Relaxed surfaces of ErReB4 (Pbam)

Miller indices refer to the conventional cell with roughly a = 6.0 Å, b = 11.5 Å, c = 3.6 Å. A slab's termination, or an adsorbate's site, needn't be the most stable one. Unless it was free, the lattice is the bulk crystal's, which may come from another functional.

A (211) slab (80 B, 20 Er and 20 Re atoms), relaxed in r2SCAN:
120
Lattice="9.313 0 0 2.7678 11.6957 0 0 0 25.4263" pbc="T T F"
B 3.8 5.702 7.799
B 8.15 5.806 7.797
B 2.805 11.686 7.826
B 4.188 1.496 7.949
Re 6.028 6.266 7.942
B 7.84 7.465 7.856
B 7.172 11.536 7.882
Er 6.977 1.15 8.034
Er 10.67 6.911 8.004
Re 2.293 0.365 8.061
B 3.142 8.759 8.125
B 8.858 3.054 8.224
Er 2.351 3.361 8.429
B 4.015 7.319 8.414
B 9.651 1.56 8.493
Er 6.049 9.266 8.454
B 3.639 10.368 8.502
B 4.72 4.496 8.6
B 9.224 4.708 8.588
Re 10.737 9.956 8.551
B 8.427 10.546 8.632
Re 7.043 4.111 8.681
B 8.742 8.726 8.672
B 5.035 2.791 8.752
B 5.23 7.106 9.895
B 1.564 1.176 9.97
B 10.33 5.199 9.974
B 5.547 5.375 9.966
B 4.618 11.025 9.955
B 9.37 11.229 10.017
Re 3.291 5.837 10.092
B 9.887 8.378 10.117
Re 11.723 11.645 10.135
B 6.2 2.597 10.224
Er 7.946 6.513 10.308
Er 4.24 0.682 10.362
B 10.606 6.844 10.699
Er 3.306 8.798 10.726
B 6.926 1.068 10.788
Er 8.902 2.925 10.775
Re 7.95 9.488 10.756
B 10.26 9.949 10.818
Re 4.261 3.65 10.851
B 1.946 4.079 10.938
B 6.532 4.268 10.897
B 5.969 8.3 11.011
B 5.667 10.09 11.018
B 2.29 2.366 11.063
B 2.49 6.656 12.11
B 8.128 0.709 12.163
B 2.811 4.931 12.196
B 11.198 10.599 12.161
B 7.55 4.73 12.296
Re 9.826 5.396 12.32
B 6.611 10.759 12.324
B 7.146 7.956 12.375
Re 8.937 11.216 12.374
Er 1.492 0.23 12.531
B 3.475 2.172 12.463
Er 5.196 6.09 12.472
Er 9.84 8.337 12.895
Er 6.137 2.477 12.955
B 7.858 6.395 12.964
B 4.186 0.611 13.052
Re 1.506 3.171 13.107
B 3.782 3.837 13.131
Re 5.163 9.047 13.053
B 7.49 9.504 13.102
B 8.521 3.636 13.231
B 8.842 1.911 13.317
B 3.204 7.857 13.263
B 2.902 9.664 13.265
B 5.363 0.267 14.415
B 9.042 6.201 14.363
B 8.433 10.173 14.408
B 4.801 4.299 14.529
B 9.386 4.488 14.488
Re 7.072 4.917 14.575
B 4.406 7.498 14.638
B 3.84 10.313 14.609
B 0.726 1.723 14.727
Er 2.43 5.642 14.651
Re 6.15 10.775 14.671
Er 10.794 11.465 14.701
Er 3.386 2.054 15.118
Er 7.092 7.885 15.065
B 5.132 5.97 15.202
B 1.446 0.189 15.309
Re 8.041 2.73 15.335
Re 2.377 8.617 15.291
B 4.73 9.033 15.409
B 6.102 1.461 15.531
B 5.786 3.192 15.461
B 1.002 3.368 15.452
B 9.769 7.391 15.456
B 9.482 9.237 15.471
Re 4.289 4.456 16.745
B 6.297 5.776 16.675
B 2.108 3.859 16.838
B 6.613 4.071 16.827
B 5.673 9.716 16.794
B 5.358 11.537 16.754
B 1.681 7.007 16.933
B 10.461 9.895 16.924
Re 3.363 10.307 16.875
B 7.317 1.248 17.013
Er 8.981 5.206 16.997
Er 8.051 10.997 16.973
B 2.475 5.513 17.202
B 10.958 11.504 17.302
Er 0.662 1.656 17.423
Er 4.355 7.417 17.392
Re 9.039 8.202 17.365
Re 5.305 2.301 17.484
B 7.144 7.071 17.478
B 6.928 8.727 17.544
B 3.492 1.102 17.57
B 3.183 2.761 17.63
B 7.532 2.865 17.627
B 11.295 8.577 17.601

A (041) slab (80 B, 20 Er and 20 Re atoms), relaxed in r2SCAN:
120
Lattice="5.9312 0 0 0 18.3785 0 0 0 25.4099" pbc="T T F"
B 3.732 8.026 7.778
B 2.205 8.626 7.759
B 5.165 17.216 7.778
B 0.76 17.815 7.759
B 0.087 3.184 7.937
B 4.356 3.151 7.928
B 4.54 12.34 7.928
B 2.879 12.373 7.937
Er 5.196 5.836 7.971
B 0.727 8.001 8.023
Er 3.7 15.025 7.971
B 2.239 17.191 8.023
Re 5.245 1.103 8.168
Re 3.652 10.292 8.168
B 5.18 8.621 8.434
B 3.716 17.811 8.434
Er 2.231 1.706 8.45
Re 2.201 6.53 8.521
Er 0.735 10.895 8.45
Re 0.765 15.719 8.521
B 1.293 4.298 8.703
B 3.138 4.25 8.658
B 5.759 13.439 8.658
B 1.672 13.487 8.703
B 4.156 0.635 9.975
B 3.65 5.379 9.973
B 4.741 9.824 9.975
B 5.246 14.568 9.973
B 0.115 0.745 10.094
B 0.801 5.469 10.119
Re 3.72 7.845 10.089
B 2.851 9.934 10.094
B 2.164 14.658 10.119
Re 5.176 17.034 10.089
Er 5.2 3.247 10.369
Er 3.697 12.436 10.369
B 5.128 5.953 10.691
Er 0.767 8.219 10.711
B 3.769 15.142 10.691
Er 2.199 17.408 10.711
Re 2.176 3.71 10.762
B 2.291 6.099 10.792
Re 0.789 12.899 10.762
B 0.674 15.288 10.792
B 3.062 1.545 11.01
B 5.834 10.734 11.01
B 1.257 1.588 11.094
B 1.709 10.777 11.094
B 4.659 7.097 12.086
B 4.238 16.286 12.086
B 2.812 7.127 12.164
B 0.154 16.316 12.164
B 3.631 2.59 12.293
Re 3.754 5.001 12.32
B 5.266 11.78 12.293
Re 5.142 14.191 12.32
B 0.818 2.735 12.433
B 2.148 11.924 12.433
Er 5.18 0.475 12.55
Er 3.716 9.665 12.55
Er 0.751 5.426 12.86
Er 2.215 14.616 12.86
B 5.114 3.167 12.977
B 3.783 12.356 12.977
Re 2.177 0.901 13.09
B 2.3 3.311 13.117
Re 0.789 10.09 13.09
B 0.665 12.501 13.117
B 5.778 7.964 13.246
B 3.119 17.153 13.246
B 1.694 7.994 13.324
B 1.272 17.184 13.324
B 4.674 4.314 14.316
B 4.222 13.503 14.316
B 2.869 4.357 14.4
B 0.097 13.547 14.4
Re 3.755 2.192 14.648
B 5.257 8.992 14.618
Re 5.142 11.381 14.648
B 3.64 18.181 14.618
Er 3.732 6.872 14.699
B 2.163 9.138 14.719
Er 5.164 16.061 14.699
B 0.803 18.327 14.719
Er 0.732 2.655 15.041
Er 2.234 11.844 15.041
B 5.13 0.433 15.291
B 5.817 5.157 15.316
Re 0.755 7.246 15.321
B 3.767 9.623 15.291
B 3.08 14.346 15.316
Re 2.211 16.436 15.321
B 2.281 0.523 15.437
B 1.775 5.267 15.435
B 0.685 9.712 15.437
B 1.19 14.456 15.435
B 4.638 1.604 16.707
B 4.259 10.793 16.707
B 2.793 1.652 16.751
B 0.172 10.841 16.751
Re 5.166 8.561 16.889
Re 3.731 17.75 16.889
Er 3.7 4.196 16.96
B 2.215 6.47 16.976
Er 5.196 13.385 16.96
B 0.751 15.659 16.976
Re 0.687 4.799 17.242
Re 2.279 13.988 17.242
Er 0.735 0.066 17.439
B 3.693 7.09 17.387
Er 2.231 9.255 17.439
B 5.204 16.279 17.387
B 5.844 2.718 17.473
B 1.575 2.751 17.482
B 1.391 11.94 17.482
B 3.052 11.907 17.473
B 0.766 7.065 17.632
B 2.199 16.254 17.632
B 5.171 6.465 17.651
B 3.726 15.654 17.651

A (010) slab (16 B, 4 Er and 4 Re atoms), relaxed in r2SCAN:
24
Lattice="3.59 0 0 0 5.9312 0 0 0 25.433" pbc="T T F"
B 1.795 1.199 7.777
B 1.795 2.904 7.794
Er 0 5.234 8.102
Re 0 2.201 8.774
B 1.795 3.691 9.311
B 1.795 0.821 9.553
B 1.795 5.153 10.199
B 1.795 2.316 10.436
Re 0 3.756 10.83
Er 0 0.773 11.566
B 1.795 4.69 11.963
B 1.795 2.847 12.066
B 1.795 5.813 13.367
B 1.795 1.725 13.47
Er 0 3.739 13.867
Re 0 0.79 14.603
B 1.795 5.282 14.998
B 1.795 2.187 15.234
B 1.795 3.787 15.88
B 1.795 0.725 16.122
Re 0 5.167 16.659
Er 0 2.268 17.331
B 1.795 5.87 17.639
B 1.795 4.165 17.657

A (110) slab (32 B, 8 Er and 8 Re atoms), relaxed in r2SCAN:
48
Lattice="3.59 0 0 0 12.9128 0 0 0 25.5717" pbc="T T F"
Er 0 7.358 7.649
B 1.795 5.386 7.725
B 1.795 3.707 8.116
B 1.795 9.121 8.478
Er 0 1.495 8.934
Re 0 4.614 8.912
B 1.795 12.497 9.105
B 1.795 10.73 9.188
B 1.795 6.153 9.351
B 1.795 7.864 9.668
B 1.795 3.271 9.779
Re 0 9.33 9.903
Re 0 11.773 10.349
B 1.795 4.884 10.536
B 1.795 0.312 10.707
B 1.795 2.054 11.016
B 1.795 10.387 10.982
Re 0 3.58 11.255
B 1.795 8.669 11.326
Er 0 6.651 11.353
B 1.795 11.859 11.906
B 1.795 4.755 12.233
B 1.795 2.964 12.609
Er 0 0.853 12.659
Er 0 10.044 12.913
B 1.795 7.934 12.963
B 1.795 6.142 13.338
B 1.795 11.951 13.666
B 1.795 2.229 14.246
Er 0 4.246 14.219
Re 0 7.318 14.317
B 1.795 0.51 14.589
B 1.795 8.844 14.556
B 1.795 10.586 14.865
B 1.795 6.013 15.036
Re 0 12.037 15.223
Re 0 1.567 15.668
B 1.795 7.626 15.792
B 1.795 3.034 15.904
B 1.795 4.745 16.221
B 1.795 0.167 16.383
B 1.795 11.313 16.467
Er 0 9.402 16.638
Re 0 6.284 16.66
B 1.795 1.776 17.094
B 1.795 7.19 17.456
B 1.795 5.512 17.846
Er 0 3.54 17.923
